Orthorhombic SrNa2SiTe4 from first principles

This crystal was derived from SrAg2SiTe4 (I222; itself a constructed crystal) by replacing Ag by Na.

VASP relaxed the cell in r2SCAN, with PBE PAW potentials (Na_pv, Si, Sr_sv, Te), a 520 eV cutoff, Gaussian smearing of 0.02 eV. A copy was also relaxed with the hybrid HSE06 (VASP) and PBEsol (VASP).

Computing times, on virtual CPUs of a shared Intel Xeon server
Method | k-points | One run
r2SCAN (VASP) | 5×5×5 | not given
r2SCAN (GPAW) | 5×5×5 | 3.2 min on 6 CPUs
PBEsol (VASP) | 5×5×5 | not given
HSE06 (VASP) | 3×3×3 | not given
One run is the wall time to compute the 8-atom cell from scratch, at fixed geometry with those k-points, plus any analysis of its bands, orbitals and charges, which differs between methods. Semilocal runs correct the energies, forces and stresses of HSE06 (VASP) for a coarse k-mesh, and a single run's time leaves them out.

To within 0.02 Å, the relaxed crystal has the higher symmetry I-42m. A machine-learned potential finds that this structure, once disturbed, distorts and gains at least 20 meV per atom. In a test of crystals so near a higher symmetry, about one in twenty had stopped over 1 meV per atom short of its minimum. Spin-orbit coupling is left out of the properties listed below, though the crystal holds Te. The HSE06 k-mesh is coarse, which can put its gap about 0.1 eV off.

Property | r2SCAN | HSE06 | PBEsol
Band gap (eV) | 1.40 | 1.87 | 0.99
Formation energy (eV/atom) | −0.971 | −0.929 | −0.770
Volume per atom (Å³) | 34.08 | 34.24 | 32.97
Harmonic-mean electron mass (m_e) | 0.387 | 0.373 | 0.363
Harmonic-mean hole mass (m_e) | 0.72 | 0.68 | 0.68

In r2SCAN the gap is direct; the valence edge is mainly Te p; the conduction edge is mainly Si s and Te p.

At 0 K, PBEsol finds it unstable, with imaginary vibration at the zone centre (down to 27i cm⁻¹).

The crystal is orthorhombic (I222). Its primitive cell in POSCAR format:
SrNa2SiTe4
1.0
-4.0683 4.0671 4.12
4.0683 -4.0671 4.12
4.0683 4.0671 -4.12
Si Sr Na Te
1 1 2 4
Direct
0.5 0 0.5
0 0.5 0.5
0.25 0.25 0
0.75 0.75 0
0.1458 0.0074 0.5
0.5074 0.6458 0.5
0.8542 0.3542 0.8616
0.4926 0.9926 0.1384